Relaxed crystal structures

RbFeIO6 (P312), relaxed in r2SCAN:
{"group": "P312", "cell": {"a": 5.016, "c": 6.394}, "sites": [["Rb", "1a", 0, 0, 0], ["Fe", "1d", "1/3", "2/3", 0.5], ["I", "1f", "2/3", "1/3", 0.5], ["O", "6l", 0.3856, -0.0027, 0.6672]]}

CsRbFe2O4 (I-4), relaxed in r2SCAN:
{"group": "I-4", "cell": {"a": 5.868, "c": 8.182}, "sites": [["Fe", "2a", 0, 0, 0], ["Fe", "2c", 0, 0.5, 0.25], ["Rb", "2b", 0, 0, 0.5], ["Cs", "2d", 0, 0.5, 0.75], ["O", "8g", 0.0842, 0.2517, 0.1234]]}

Rb2Co2O5 (R32), relaxed in r2SCAN:
{"group": "R32", "cell": {"a": 5.312, "c": 22.155}, "sites": [["Rb", "6c", 0, 0, 0.6007], ["Co", "6c", 0, 0, 0.1941], ["O", "6c", 0, 0, 0.2713], ["O", "9e", 0.3709, 0, 0.5]]}

CsRbCo2O5 (R3), relaxed in r2SCAN:
{"group": "R3", "cell": {"a": 5.386, "c": 22.728}, "sites": [["Rb", "3a", 0, 0, 0.5996], ["Cs", "3a", 0, 0, 0.3982], ["Co", "3a", 0, 0, 0.1942], ["Co", "3a", 0, 0, 0.808], ["O", "3a", 0, 0, 0.2694], ["O", "3a", 0, 0, 0.7325], ["O", "9b", 0.3798, -0.0009, 0.5017]]}
